Relaxed surfaces of V4AlC3 (P63/mmc)

Miller indices refer to the conventional cell with roughly a = 2.9 Å, c = 22.8 Å. A slab's termination, or an adsorbate's site, needn't be the most stable one. Unless it was free, the lattice is the bulk crystal's, which may come from another functional.

A (10-11) slab (10 Al, 30 C and 40 V atoms), relaxed in r2SCAN with the first 52 atoms held:
80
Lattice="2.9066 0 0 1.4533 22.8526 0 0 0 31.4169" pbc="T T F"
V 1.453 20.888 11.7
V 2.907 14.221 11.806
C 2.907 1.694 12.106
V 1.453 9.415 12.117
V 2.907 18.533 12.284
C 1.453 13.075 12.523
C 2.907 22.021 12.67
C 2.907 8.115 12.817
V 1.453 2.656 13.057
V 2.907 11.774 13.223
C 1.453 19.495 13.234
V 1.453 6.968 13.535
V 2.907 0.301 13.64
Al 2.907 16.192 13.713
C 1.453 10.456 13.921
Al 2.907 4.72 14.13
V 2.907 20.61 14.202
V 1.453 13.944 14.308
C 1.453 1.417 14.608
V 2.907 9.138 14.619
V 1.453 18.255 14.785
C 2.907 12.797 15.025
C 1.453 21.744 15.172
C 1.453 7.837 15.319
V 2.907 2.379 15.559
V 1.453 11.497 15.725
C 2.907 19.217 15.736
V 2.907 6.691 16.036
V 1.453 0.024 16.142
Al 1.453 15.915 16.214
C 2.907 10.179 16.423
Al 1.453 4.442 16.631
V 1.453 20.333 16.704
V 2.907 13.667 16.81
C 2.907 1.14 17.11
V 1.453 8.861 17.121
V 2.907 17.978 17.287
C 1.453 12.52 17.527
C 2.907 21.466 17.674
C 2.907 7.56 17.821
V 1.453 2.102 18.06
V 2.907 11.219 18.227
C 1.453 18.94 18.238
V 1.453 6.413 18.538
V 1.453 22.599 18.644
Al 2.907 15.638 18.716
C 1.453 9.901 18.925
Al 2.907 4.165 19.133
V 2.907 20.056 19.206
V 1.453 13.389 19.311
C 1.453 0.863 19.611
V 2.907 8.583 19.623
V 2.907 19.118 7.549
C 1.453 20.199 8.168
Al 2.907 16.622 8.748
V 2.907 21.188 9.35
V 1.453 14.437 9.506
V 1.453 18.82 9.747
C 2.907 13.227 9.945
C 1.453 22.371 10.13
C 2.907 19.791 10.737
V 1.453 11.996 10.856
V 1.453 0.442 11.228
Al 1.453 16.495 11.208
C 2.907 10.637 11.321
C 2.907 12.319 20.099
C 1.453 7.318 20.323
C 1.453 21.085 20.254
V 2.907 1.817 20.56
V 1.453 10.843 20.625
V 2.907 6.153 21.033
V 2.907 22.307 21.018
Al 1.453 3.903 21.542
C 2.907 9.687 21.481
V 1.453 8.343 22.005
C 2.907 0.47 22.175
V 1.453 1.588 22.842
C 2.907 7.109 22.911
V 1.453 5.872 23.312
Al 2.907 3.63 23.976
